Relaxed structures from a DFT study of Ti(C2H5)F3 adsorbed on Al-terminated Al3Ti(110)

They can include metastable forms and reference structures, such as a clean host or a free molecule. Learned potentials proposed many of the starting structures, and made any amorphous part.

A slab (Al66C2F3H5Ti19), relaxed in rev-vdW-DF2 with the first 48 atoms held:
95
Lattice="10.842 0 0 -2.7105 12.9145 0 0 0 25" pbc="T T F"
Al 1.355 2.152 6
Al 4.066 2.152 6
Al 6.776 2.152 6
Al 9.487 2.152 6
Al -1.355 6.457 6
Al 1.355 6.457 6
Al 4.066 6.457 6
Al 6.776 6.457 6
Al -1.355 10.762 6
Al 1.355 10.762 6
Al 4.066 10.762 6
Al 6.776 10.762 6
Al 0 0 7.355
Ti 2.711 0 7.355
Al 5.421 0 7.355
Ti 8.132 0 7.355
Ti 0 4.305 7.355
Al 2.71 4.305 7.355
Ti 5.421 4.305 7.355
Al 8.132 4.305 7.355
Al 0 8.61 7.355
Ti 2.711 8.61 7.355
Al 5.421 8.61 7.355
Ti 8.131 8.61 7.355
Al 1.355 2.152 8.71
Al 4.066 2.152 8.71
Al 6.776 2.152 8.71
Al 9.487 2.152 8.71
Al -1.355 6.457 8.71
Al 1.355 6.457 8.71
Al 4.066 6.457 8.71
Al 6.776 6.457 8.71
Al -1.355 10.762 8.71
Al 1.355 10.762 8.71
Al 4.066 10.762 8.71
Al 6.776 10.762 8.71
Ti 0 0 10.066
Al 2.711 0 10.066
Ti 5.421 0 10.066
Al 8.132 0 10.066
Al 0 4.305 10.066
Ti 2.71 4.305 10.066
Al 5.421 4.305 10.066
Ti 8.132 4.305 10.066
Ti 0 8.61 10.066
Al 2.711 8.61 10.066
Ti 5.421 8.61 10.066
Al 8.131 8.61 10.066
Al 6.775 2.144 11.412
Al 1.358 2.161 11.412
Al 4.067 2.15 11.414
Al 9.487 2.152 11.411
Al 1.352 6.456 11.408
Al 4.069 6.457 11.407
Al 6.779 6.45 11.379
Al 9.484 6.452 11.381
Al -1.359 10.768 11.377
Al 1.35 10.763 11.399
Al 4.066 10.764 11.426
Al 6.778 10.769 11.363
Ti -0.005 4.331 12.796
Ti 5.423 4.321 12.795
Ti 2.715 8.618 12.772
Ti 8.132 8.611 12.753
Ti -0.005 12.896 12.792
Ti 5.422 12.887 12.791
Al -0.013 8.607 12.884
Al 5.44 8.609 12.894
Al -0.003 0.035 12.951
Al 8.129 4.276 12.955
Al 2.71 4.371 13.046
Al 2.713 12.845 13.039
Al 6.809 6.449 14.012
Al 9.448 6.452 14.015
Al -1.403 10.771 14.007
Al 6.798 10.774 13.98
Al 6.77 2.139 14.064
Al 1.359 2.162 14.066
Al 4.062 2.152 14.063
Al 9.484 2.152 14.07
Al 4.13 6.489 14.143
Al 1.279 10.747 14.129
Al 1.288 6.482 14.152
Al 4.106 10.696 14.201
Ti 2.705 8.64 15.412
F 1.394 7.171 15.876
F 4.032 7.216 15.875
F 1.338 10.045 15.86
C 4.117 10.246 16.36
H 6.281 10.549 16.508
H 3.926 11.327 16.52
H 5.795 8.847 16.634
C 5.502 9.872 16.9
H 3.357 9.81 17.057
H 5.54 9.961 17.998

A slab (Al66C2F3H5Ti19), relaxed in rev-vdW-DF2 with the first 48 atoms held:
95
Lattice="10.842 0 0 -2.7105 12.9145 0 0 0 25" pbc="T T F"
Al 1.355 2.152 6
Al 4.066 2.152 6
Al 6.776 2.152 6
Al 9.487 2.152 6
Al -1.355 6.457 6
Al 1.355 6.457 6
Al 4.066 6.457 6
Al 6.776 6.457 6
Al -1.355 10.762 6
Al 1.355 10.762 6
Al 4.066 10.762 6
Al 6.776 10.762 6
Al 0 0 7.355
Ti 2.711 0 7.355
Al 5.421 0 7.355
Ti 8.132 0 7.355
Ti 0 4.305 7.355
Al 2.71 4.305 7.355
Ti 5.421 4.305 7.355
Al 8.132 4.305 7.355
Al 0 8.61 7.355
Ti 2.711 8.61 7.355
Al 5.421 8.61 7.355
Ti 8.131 8.61 7.355
Al 1.355 2.152 8.71
Al 4.066 2.152 8.71
Al 6.776 2.152 8.71
Al 9.487 2.152 8.71
Al -1.355 6.457 8.71
Al 1.355 6.457 8.71
Al 4.066 6.457 8.71
Al 6.776 6.457 8.71
Al -1.355 10.762 8.71
Al 1.355 10.762 8.71
Al 4.066 10.762 8.71
Al 6.776 10.762 8.71
Ti 0 0 10.066
Al 2.711 0 10.066
Ti 5.421 0 10.066
Al 8.132 0 10.066
Al 0 4.305 10.066
Ti 2.71 4.305 10.066
Al 5.421 4.305 10.066
Ti 8.132 4.305 10.066
Ti 0 8.61 10.066
Al 2.711 8.61 10.066
Ti 5.421 8.61 10.066
Al 8.131 8.61 10.066
Al 1.358 2.158 11.372
Al 4.061 2.158 11.379
Al 6.771 2.154 11.402
Al 9.487 2.153 11.421
Al 9.486 6.449 11.41
Al 1.355 6.456 11.411
Al 4.068 6.465 11.412
Al 6.777 6.455 11.415
Al -1.352 10.755 11.379
Al 1.353 10.757 11.381
Al 4.063 10.76 11.408
Al 6.78 10.762 11.405
Ti 2.708 0.001 12.757
Ti 8.132 0.006 12.769
Ti 0 4.275 12.791
Ti 5.414 4.286 12.793
Ti 2.705 8.634 12.796
Ti 8.133 8.626 12.796
Al 2.707 4.335 12.947
Al -2.695 12.912 12.882
Al 2.695 12.912 12.889
Al 8.133 4.234 13.039
Al -0.003 8.58 12.954
Al 5.42 8.674 13.047
Al 1.376 2.165 13.996
Al 4.018 2.16 14.011
Al -1.323 10.754 14.013
Al 1.316 10.755 14.015
Al 6.696 2.139 14.135
Al 9.478 6.444 14.062
Al 1.351 6.455 14.07
Al 4.069 6.464 14.066
Al 6.772 6.455 14.064
Al 6.838 10.796 14.14
Al 9.52 2.071 14.181
Al 3.998 10.786 14.153
Ti 8.119 0.034 15.411
F 6.781 1.441 15.879
F 4.104 11.476 15.877
F 6.75 11.523 15.862
C 9.578 1.613 16.327
H -0.198 1.327 16.388
H 9.922 3.78 16.417
C 9.347 3.003 16.945
H 8.286 3.289 16.901
H 9.093 0.886 17.033
H 9.659 3.024 18.002

A slab (Al66C2F3H5Ti19), relaxed in rev-vdW-DF2 with the first 48 atoms held:
95
Lattice="10.842 0 0 -2.7105 12.9145 0 0 0 25" pbc="T T F"
Al 1.355 2.152 6
Al 4.066 2.152 6
Al 6.776 2.152 6
Al 9.487 2.152 6
Al -1.355 6.457 6
Al 1.355 6.457 6
Al 4.066 6.457 6
Al 6.776 6.457 6
Al -1.355 10.762 6
Al 1.355 10.762 6
Al 4.066 10.762 6
Al 6.776 10.762 6
Al 0 0 7.355
Ti 2.711 0 7.355
Al 5.421 0 7.355
Ti 8.132 0 7.355
Ti 0 4.305 7.355
Al 2.71 4.305 7.355
Ti 5.421 4.305 7.355
Al 8.132 4.305 7.355
Al 0 8.61 7.355
Ti 2.711 8.61 7.355
Al 5.421 8.61 7.355
Ti 8.131 8.61 7.355
Al 1.355 2.152 8.71
Al 4.066 2.152 8.71
Al 6.776 2.152 8.71
Al 9.487 2.152 8.71
Al -1.355 6.457 8.71
Al 1.355 6.457 8.71
Al 4.066 6.457 8.71
Al 6.776 6.457 8.71
Al -1.355 10.762 8.71
Al 1.355 10.762 8.71
Al 4.066 10.762 8.71
Al 6.776 10.762 8.71
Ti 0 0 10.066
Al 2.711 0 10.066
Ti 5.421 0 10.066
Al 8.132 0 10.066
Al 0 4.305 10.066
Ti 2.71 4.305 10.066
Al 5.421 4.305 10.066
Ti 8.132 4.305 10.066
Ti 0 8.61 10.066
Al 2.711 8.61 10.066
Ti 5.421 8.61 10.066
Al 8.131 8.61 10.066
Al 1.356 2.158 11.382
Al 4.061 2.16 11.38
Al 6.773 2.155 11.405
Al 9.489 2.154 11.413
Al 9.486 6.45 11.412
Al 1.356 6.458 11.411
Al 4.068 6.465 11.411
Al 6.777 6.458 11.415
Al -1.352 10.756 11.378
Al 1.352 10.755 11.374
Al 4.065 10.761 11.415
Al 6.779 10.762 11.405
Ti 2.711 -0.001 12.757
Ti 0.005 4.278 12.797
Ti 5.419 4.289 12.793
Ti 2.714 8.64 12.795
Ti 8.138 8.628 12.794
Ti 5.413 12.911 12.762
Al 0.012 0.001 12.886
Al 5.401 0.01 12.889
Al 0.005 8.582 12.948
Al 8.133 4.237 13.045
Al 2.712 4.334 12.953
Al 5.423 8.675 13.045
Al 1.391 2.158 14.016
Al 4.031 2.162 14.013
Al -1.308 10.755 14.01
Al 1.339 10.755 13.999
Al 6.712 2.128 14.14
Al 9.484 6.449 14.065
Al 1.359 6.459 14.069
Al 4.074 6.468 14.064
Al 6.78 6.457 14.064
Al 6.85 10.783 14.137
Al 9.551 2.111 14.169
Al 4.046 10.838 14.159
Ti 5.4 12.886 15.435
F 9.445 1.446 15.898
F 6.808 1.453 15.872
F 6.771 11.476 15.864
H 2.934 12.033 16.315
H 3.632 10.408 16.373
C 3.89 11.483 16.356
C 4.623 11.791 17.676
H 5.169 12.763 17.693
H 5.361 11.019 17.921
H 3.902 11.883 18.502

A slab (Al66C2F3H5Ti19), relaxed in rev-vdW-DF2 with the first 48 atoms held:
95
Lattice="10.842 0 0 -2.7105 12.9145 0 0 0 25" pbc="T T F"
Al 1.355 2.152 6
Al 4.066 2.152 6
Al 6.776 2.152 6
Al 9.487 2.152 6
Al -1.355 6.457 6
Al 1.355 6.457 6
Al 4.066 6.457 6
Al 6.776 6.457 6
Al -1.355 10.762 6
Al 1.355 10.762 6
Al 4.066 10.762 6
Al 6.776 10.762 6
Al 0 0 7.355
Ti 2.711 0 7.355
Al 5.421 0 7.355
Ti 8.132 0 7.355
Ti 0 4.305 7.355
Al 2.71 4.305 7.355
Ti 5.421 4.305 7.355
Al 8.132 4.305 7.355
Al 0 8.61 7.355
Ti 2.711 8.61 7.355
Al 5.421 8.61 7.355
Ti 8.131 8.61 7.355
Al 1.355 2.152 8.71
Al 4.066 2.152 8.71
Al 6.776 2.152 8.71
Al 9.487 2.152 8.71
Al -1.355 6.457 8.71
Al 1.355 6.457 8.71
Al 4.066 6.457 8.71
Al 6.776 6.457 8.71
Al -1.355 10.762 8.71
Al 1.355 10.762 8.71
Al 4.066 10.762 8.71
Al 6.776 10.762 8.71
Ti 0 0 10.066
Al 2.711 0 10.066
Ti 5.421 0 10.066
Al 8.132 0 10.066
Al 0 4.305 10.066
Ti 2.71 4.305 10.066
Al 5.421 4.305 10.066
Ti 8.132 4.305 10.066
Ti 0 8.61 10.066
Al 2.711 8.61 10.066
Ti 5.421 8.61 10.066
Al 8.131 8.61 10.066
Al 6.773 2.144 11.412
Al 1.356 2.161 11.412
Al 4.065 2.155 11.414
Al 9.487 2.153 11.411
Al 1.354 6.455 11.426
Al 4.071 6.457 11.399
Al 6.78 6.452 11.377
Al 9.485 6.45 11.363
Al -1.358 10.769 11.379
Al 1.352 10.763 11.407
Al 4.069 10.764 11.407
Al 6.779 10.767 11.381
Ti 0 4.332 12.791
Ti 5.427 4.323 12.792
Ti 2.707 8.602 12.772
Ti 8.131 8.608 12.753
Ti -0.001 12.899 12.795
Ti 5.426 12.889 12.796
Al -0.018 8.61 12.893
Al 5.434 8.612 12.884
Al 0.003 0.028 12.955
Al 8.135 4.27 12.951
Al 2.708 4.375 13.039
Al 2.711 12.849 13.046
Al 6.824 6.449 14.007
Al 9.466 6.446 13.98
Al -1.387 10.77 14.012
Al 6.816 10.768 14.015
Al 6.773 2.143 14.066
Al 1.362 2.166 14.064
Al 4.07 2.153 14.063
Al 9.49 2.152 14.07
Al 4.143 6.473 14.129
Al 1.292 10.73 14.143
Al 1.315 6.524 14.201
Al 4.133 10.738 14.152
Ti 2.718 8.58 15.412
F 4.083 7.175 15.861
F 1.391 10.004 15.875
F 4.029 10.049 15.876
C 1.304 6.977 16.36
H 1.495 5.896 16.523
H -0.863 6.68 16.498
H -0.37 8.379 16.635
C -0.082 7.351 16.897
H 2.062 7.415 17.057
H -0.124 7.255 17.994
